Relaxed surfaces of Fe7Mn6 (P-1)

Miller indices refer to the conventional cell with roughly a = 4.8 Å, b = 4.8 Å, c = 7.1 Å, alpha = 90.0°, beta = 104.2°, gamma = 84.8°. A slab's termination, or an adsorbate's site, needn't be the most stable one. Unless it was free, the lattice is the bulk crystal's, which may come from another functional.

A (21-2) slab (42 Fe and 36 Mn atoms), relaxed in r2SCAN:
78
Lattice="7.8454 0 0 1.1296 10.3056 0 0 0 24.6534" pbc="T T F"
Mn 4.365 5.406 7.113
Mn 5.561 9.252 7.115
Fe 3.316 1.38 7.206
Mn 5.453 2.961 7.177
Mn 2.472 3.722 7.152
Mn 8.597 8.489 7.248
Fe 2.692 10.137 7.205
Fe 0.664 1.975 7.255
Fe 7.663 4.413 7.258
Mn 6.674 6.792 7.263
Fe 6.584 0.607 7.365
Fe 1.611 6.098 7.435
Fe 3.431 7.77 7.432
Fe 0.174 0.122 9.179
Mn 4.87 0.995 9.199
Mn 6.047 4.895 9.193
Fe 4.941 7.235 9.165
Mn 6.998 8.89 9.249
Mn 4.1 9.639 9.247
Fe 2.05 1.742 9.294
Mn 7.049 2.485 9.285
Fe 3.947 3.349 9.287
Mn 1.118 4.119 9.321
Fe 3.068 5.756 9.288
Fe 8.116 6.54 9.361
Fe 2.15 8.019 9.355
Fe 5.365 2.916 11.2
Fe 1.695 6.119 11.249
Mn 6.519 0.577 11.269
Fe 3.498 1.449 11.302
Fe 2.619 3.701 11.297
Mn 7.433 4.578 11.309
Mn 4.564 5.331 11.283
Mn 6.459 6.98 11.256
Fe 3.633 7.732 11.336
Fe 0.738 2.236 11.375
Mn 8.601 8.492 11.397
Fe 5.55 9.351 11.382
Mn 2.675 10.118 11.353
Mn 5.016 1.053 13.3
Fe 2.14 1.82 13.271
Mn 6.935 2.679 13.256
Fe 4.057 3.439 13.318
Mn 8.104 6.594 13.345
Fe 6.953 8.935 13.277
Mn 0.041 0.289 13.383
Mn 1.232 4.191 13.398
Fe 5.995 5.052 13.405
Mn 3.127 5.84 13.371
Fe 5.072 7.471 13.357
Fe 4.193 9.722 13.351
Fe 2.326 8.255 13.454
Fe 5.541 3.152 15.299
Fe 7.421 4.631 15.293
Mn 6.572 7.052 15.333
Mn 3.59 1.532 15.406
Mn 0.693 2.281 15.404
Fe 4.622 5.415 15.367
Fe 3.744 7.822 15.368
Mn 8.487 8.686 15.368
Fe 5.641 9.43 15.359
Fe 6.387 0.744 15.474
Fe 2.75 3.936 15.489
Mn 1.644 6.276 15.461
Mn 2.819 10.176 15.453
Fe 4.259 3.401 17.222
Fe 6.08 5.073 17.218
Fe 7.822 0.259 17.288
Fe 4.998 1.034 17.448
Mn 6.939 2.682 17.405
Mn 1.017 4.379 17.391
Fe 7.873 6.757 17.396
Fe 7.027 9.196 17.398
Fe 4.375 9.789 17.444
Mn 2.129 1.918 17.538
Mn 3.325 5.766 17.541
Mn 5.22 7.447 17.503
Mn 2.236 8.21 17.477

A (001) slab (28 Fe and 24 Mn atoms), relaxed in r2SCAN with the first 20 atoms held:
52
Lattice="4.875 0 0 0.7682 9.5193 0 0 0 27.9122" pbc="T T F"
Fe 1.863 0.281 11.316
Fe 2.248 5.041 11.316
Mn 4.148 1.334 11.909
Mn 4.532 6.093 11.909
Mn 1.562 2.551 12.572
Mn 1.946 7.311 12.572
Mn 3.777 3.656 12.997
Mn 4.161 8.416 12.997
Mn 0.807 0.114 13.66
Mn 1.191 4.874 13.66
Fe 3.091 1.166 14.252
Fe 3.475 5.926 14.252
Fe 0.234 2.324 14.795
Fe 0.618 7.084 14.795
Mn 2.537 3.449 15.244
Mn 2.921 8.209 15.244
Fe 4.723 4.656 15.821
Fe 5.107 9.415 15.821
Fe 1.678 0.965 16.34
Fe 2.062 5.725 16.34
Fe 4.458 0.657 7.279
Fe 4.842 5.417 7.279
Fe 1.827 1.679 7.692
Fe 2.211 6.439 7.692
Mn 4.11 3.002 8.067
Mn 4.494 7.761 8.067
Fe 1.524 4.168 8.625
Fe 1.908 8.928 8.625
Fe 3.285 0.469 9.309
Fe 3.669 5.228 9.309
Fe 0.619 1.541 9.711
Fe 1.003 6.301 9.711
Mn 2.806 2.764 10.317
Mn 3.19 7.524 10.317
Fe 5.129 3.872 10.755
Fe 5.513 8.631 10.755
Fe 3.888 2.053 16.871
Fe 4.272 6.813 16.871
Mn 1.228 3.223 17.418
Mn 1.612 7.983 17.418
Fe 3.484 4.375 17.875
Fe 3.868 9.134 17.875
Fe 0.269 0.746 18.397
Fe 0.653 5.506 18.397
Mn 2.512 1.795 19.052
Mn 2.896 6.554 19.052
Mn 4.81 3.039 19.6
Mn 5.195 7.799 19.6
Mn 2.219 4.142 20.094
Mn 2.603 8.901 20.094
Mn 4.222 0.652 20.758
Mn 4.607 5.412 20.758

A (010) slab (28 Fe and 24 Mn atoms, net moment 2.8 μB), relaxed in r2SCAN with the first 28 atoms held:
52
Lattice="4.875 0 0 -1.5984 7.1285 0 0 0 32.898" pbc="T T F"
Mn 2.776 3.153 11.512
Fe 1.448 5.356 11.889
Fe 1.83 0.268 12.318
Mn 0.487 2.41 12.682
Fe -0.569 4.736 13.008
Fe 2.892 6.806 13.35
Fe 3.078 1.748 13.692
Mn 2.021 4.075 14.017
Fe 0.678 6.216 14.381
Fe 1.06 1.128 14.811
Mn -0.268 3.331 15.187
Mn 3.367 5.559 15.546
Mn 3.632 0.603 15.902
Mn 2.392 2.831 16.261
Fe 1.064 5.034 16.637
Fe -0.153 7.075 17.067
Mn 0.103 2.087 17.431
Fe -0.954 4.414 17.756
Fe 2.508 6.484 18.098
Fe 2.694 1.425 18.44
Mn 1.637 3.752 18.766
Fe 0.294 5.893 19.13
Fe 0.676 0.806 19.559
Mn -0.652 3.008 19.936
Mn 2.983 5.236 20.295
Mn 3.248 0.281 20.651
Mn 2.008 2.509 21.009
Fe 0.68 4.712 21.386
Fe 2.057 5.525 7.22
Fe 2.257 0.373 7.607
Mn 0.987 2.729 7.775
Fe -0.201 5.072 8.195
Fe 4.814 0.017 8.564
Fe 3.526 2.077 8.886
Mn 2.434 4.36 9.327
Fe 1.069 6.492 9.645
Fe 1.472 1.451 9.979
Mn 0.115 3.64 10.413
Mn -1.133 5.893 10.789
Mn 4.014 0.933 11.15
Fe -0.542 6.738 21.826
Mn -0.28 1.756 22.197
Fe 3.566 4.12 22.54
Fe 2.115 6.154 22.866
Fe 2.274 1.099 23.205
Mn 1.282 3.454 23.491
Fe -0.034 5.531 23.983
Fe 0.28 0.416 24.312
Mn 3.756 2.703 24.7
Mn 2.583 5.027 25.109
Mn 2.813 0.147 25.505
Mn 1.248 2.357 25.743

A (01-1) slab (42 Fe and 36 Mn atoms), relaxed in r2SCAN:
78
Lattice="4.875 0 0 2.4463 17.6706 0 0 0 25.774" pbc="T T F"
Fe 2.166 15.113 7.268
Mn 2.961 1.229 7.453
Mn 1.721 9.977 7.488
Fe 1.304 5.193 7.688
Fe 4.792 14.012 7.661
Mn 3.011 17.562 7.948
Mn 4.224 8.63 7.964
Mn 2.574 12.623 8.149
Mn 3.829 3.908 8.191
Fe 5.539 16.446 8.507
Fe 1.839 7.537 8.554
Fe 1.465 2.865 8.927
Fe 5.11 11.625 8.915
Fe 4.736 6.404 9.168
Fe 3.508 15.313 9.178
Fe 4.372 1.709 9.545
Fe 3.147 10.473 9.554
Mn 6.089 14.232 9.724
Mn 2.421 5.417 9.832
Mn 2.045 0.594 9.997
Mn 5.685 9.377 10.028
Fe 5.09 4.257 10.438
Fe 3.878 13.072 10.37
Mn 3.414 8.084 10.627
Mn 7.088 16.997 10.636
Fe 6.538 12.023 10.95
Fe 2.876 3.208 10.978
Mn 1.177 7.111 11.327
Mn 4.865 15.964 11.265
Fe 0.701 2.142 11.526
Fe 4.36 10.962 11.517
Mn 2.556 14.695 11.831
Mn 3.752 5.85 11.915
Mn 3.38 0.981 12.13
Mn 2.163 9.796 12.138
Fe 5.143 13.58 12.341
Fe 1.463 4.743 12.4
Fe 4.726 8.763 12.828
Fe 3.528 17.61 12.79
Fe 3.121 12.458 12.946
Fe 4.319 3.612 12.985
Fe 2.704 7.641 13.433
Fe 6.384 16.479 13.374
Mn 2.021 2.57 13.644
Mn 5.684 11.425 13.636
Mn 5.292 6.526 13.943
Mn 4.096 15.372 13.858
Fe 4.7 1.409 14.249
Fe 3.487 10.259 14.256
Mn 6.671 14.11 14.447
Mn 2.982 5.257 14.509
Fe 2.526 0.343 14.796
Fe 1.309 9.198 14.824
Mn 0.76 4.225 15.138
Mn 4.433 13.138 15.146
Fe 2.757 16.964 15.336
Fe 3.969 8.149 15.404
Mn 2.162 11.844 15.746
Mn 3.356 2.957 15.778
Mn 5.427 15.805 15.942
Mn 1.758 6.989 16.051
Fe 1.03 1.842 16.229
Fe 4.7 10.748 16.219
Fe 4.338 5.907 16.597
Fe 3.111 14.817 16.606
Fe 3.936 0.686 16.847
Fe 2.737 9.598 16.858
Fe 6.008 13.684 17.219
Fe 2.309 4.775 17.268
Mn 5.273 8.599 17.625
Mn 4.018 17.313 17.583
Mn 4.837 3.658 17.827
Mn 3.623 12.592 17.81
Fe 3.056 7.211 18.113
Fe 6.544 16.028 18.086
Mn 2.441 2.321 18.321
Mn 6.126 11.246 18.286
Fe 5.682 6.109 18.505

A (110) slab (42 Fe and 36 Mn atoms), relaxed in r2SCAN:
78
Lattice="7.3055 0 0 -2.594 12.828 0 0 0 24.3649" pbc="T T F"
Mn 3.966 2.554 7.118
Mn 2.669 8.968 7.118
Mn 5.112 5.082 7.351
Mn 3.815 11.496 7.351
Fe 0.236 1.056 7.601
Fe -1.061 7.47 7.601
Fe 1.236 3.162 7.845
Fe -0.061 9.576 7.845
Mn 2.568 5.375 8.032
Mn 1.271 11.789 8.032
Fe 5.351 0.953 8.503
Fe 4.054 7.367 8.503
Fe 6.198 3.19 8.698
Fe 4.901 9.604 8.698
Fe 0.025 5.402 8.871
Fe -1.272 11.816 8.871
Mn 2.701 1.208 9.08
Mn 1.404 7.622 9.08
Fe 3.882 3.577 9.49
Fe 2.585 9.991 9.49
Fe 5.134 5.605 9.816
Fe 3.837 12.019 9.816
Mn 0.272 1.484 10.064
Mn -1.025 7.898 10.064
Mn 1.424 3.713 10.215
Mn 0.127 10.127 10.215
Mn 2.737 5.941 10.668
Mn 1.44 12.355 10.668
Mn 5.112 1.764 10.872
Mn 3.815 8.178 10.872
Fe 6.344 3.954 11.066
Fe 5.047 10.368 11.066
Fe 0.212 6.003 11.229
Fe -1.085 12.417 11.229
Mn 2.692 1.945 11.598
Mn 1.395 8.359 11.598
Fe 4.063 4.136 11.844
Fe 2.766 10.55 11.844
Fe 5.172 6.395 12.182
Fe 3.875 12.809 12.182
Fe 0.273 2.24 12.521
Fe -1.024 8.654 12.521
Mn 1.644 4.432 12.767
Mn 0.347 10.846 12.767
Fe 4.124 0.373 13.136
Fe 2.827 6.787 13.136
Fe 5.298 2.423 13.299
Fe 4.001 8.837 13.299
Mn -0.776 4.612 13.493
Mn -2.073 11.026 13.493
Mn 1.599 0.435 13.697
Mn 0.302 6.849 13.697
Mn 2.912 2.663 14.15
Mn 1.615 9.077 14.15
Mn 4.064 4.892 14.3
Mn 2.767 11.306 14.3
Fe 6.508 0.772 14.549
Fe 5.211 7.186 14.549
Fe 0.454 2.8 14.875
Fe -0.843 9.214 14.875
Mn 1.635 5.168 15.285
Mn 0.338 11.582 15.285
Fe 4.311 0.974 15.494
Fe 3.014 7.388 15.494
Fe 5.443 3.187 15.667
Fe 4.146 9.601 15.667
Fe -1.016 5.424 15.862
Fe -2.312 11.838 15.862
Mn 1.767 1.001 16.333
Mn 0.47 7.415 16.333
Fe 3.1 3.214 16.52
Fe 1.803 9.628 16.52
Fe 4.1 5.32 16.764
Fe 2.803 11.734 16.764
Mn 6.529 1.295 17.014
Mn 5.232 7.709 17.014
Mn 0.369 3.823 17.247
Mn -0.928 10.237 17.247

A (011) slab (42 Fe and 36 Mn atoms), relaxed in r2SCAN:
78
Lattice="4.875 0 0 -0.9098 16.5983 0 0 0 26.3741" pbc="T T F"
Mn 2.884 6.163 7.299
Mn -0.008 14.462 7.299
Mn 4.43 0.255 7.519
Mn 1.538 8.554 7.519
Fe 3.039 2.462 7.976
Fe 0.146 10.761 7.976
Fe 1.359 4.272 8.203
Fe 3.342 12.571 8.203
Mn 0.355 6.525 8.618
Mn 2.337 14.824 8.618
Fe 1.872 0.363 8.67
Fe 3.855 8.663 8.67
Fe 0.391 2.305 9.103
Fe 2.373 10.604 9.103
Fe 3.779 4.439 9.267
Fe 0.887 12.738 9.267
Mn 2.539 6.695 9.75
Mn -0.353 14.994 9.75
Fe 3.826 0.538 10.03
Fe 0.934 8.837 10.03
Fe 2.585 2.58 10.267
Fe -0.308 10.879 10.267
Mn 1.187 4.674 10.685
Mn 3.169 12.973 10.685
Mn -0.074 6.771 11.138
Mn 1.909 15.07 11.138
Mn 1.278 0.602 11.203
Mn 3.26 8.901 11.203
Mn -0.112 2.666 11.599
Mn 1.871 10.965 11.599
Fe 3.425 4.796 11.969
Fe 0.532 13.095 11.969
Fe 2.213 6.799 12.301
Fe -0.679 15.098 12.301
Mn 3.54 0.647 12.627
Mn 0.647 8.946 12.627
Fe 2.197 2.892 12.775
Fe 4.18 11.191 12.775
Fe 0.768 4.906 13.187
Fe 2.751 13.205 13.187
Fe 4.214 6.92 13.599
Fe 1.322 15.219 13.599
Mn 0.889 0.865 13.747
Mn 2.872 9.165 13.747
Fe 4.199 3.013 14.073
Fe 1.306 11.312 14.073
Fe 2.987 5.016 14.405
Fe 0.094 13.315 14.405
Mn 1.648 7.146 14.775
Mn 3.631 15.445 14.775
Mn 3.151 0.911 15.171
Mn 1.61 3.041 15.236
Mn 0.259 9.21 15.171
Mn 3.593 11.34 15.236
Mn 0.35 5.138 15.689
Mn 2.332 13.437 15.689
Fe 3.827 7.232 16.108
Fe 0.935 15.531 16.108
Fe 0.603 0.975 16.344
Fe 2.585 9.274 16.344
Mn 3.872 3.117 16.625
Mn 0.98 11.416 16.625
Fe 2.632 5.373 17.107
Fe -0.26 13.672 17.107
Fe 1.146 7.507 17.271
Fe 3.128 15.806 17.271
Fe 2.557 1.149 17.704
Fe -0.336 9.448 17.704
Mn 1.182 3.287 17.756
Mn 3.164 11.586 17.756
Fe 0.178 5.54 18.171
Fe 2.16 13.839 18.171
Fe 3.373 7.35 18.398
Fe 0.481 15.649 18.398
Mn -0.001 1.257 18.855
Mn 1.981 9.557 18.855
Mn 3.527 3.649 19.075
Mn 0.635 11.948 19.075
